Relaxed structures: bilayer MgCu3Cl2(OH)6

The layers stand free in vacuum.

One layer alone (2 Cl, 3 Cu, 6 H, 1 Mg and 6 O atoms), relaxed in r2SCAN+rVV10:
18
Lattice="6.1956 0 0 -3.0978 5.3656 0 0 0 25.92" pbc="T T F"
Cl 0 3.577 13.776
H 1.724 0.995 13.934
H 4.471 0.995 13.934
H 3.098 3.375 13.934
O 1.617 0.934 14.888
O 4.578 0.934 14.888
O 3.098 3.498 14.888
Mg 0 0 15.803
Cu 3.098 0 15.803
Cu -1.549 2.683 15.803
Cu 1.549 2.683 15.803
O 0 1.867 16.719
O -1.481 4.432 16.719
O 1.481 4.432 16.719
H 0 1.991 17.673
H -1.373 4.37 17.673
H 1.373 4.37 17.673
Cl 3.098 1.789 17.83
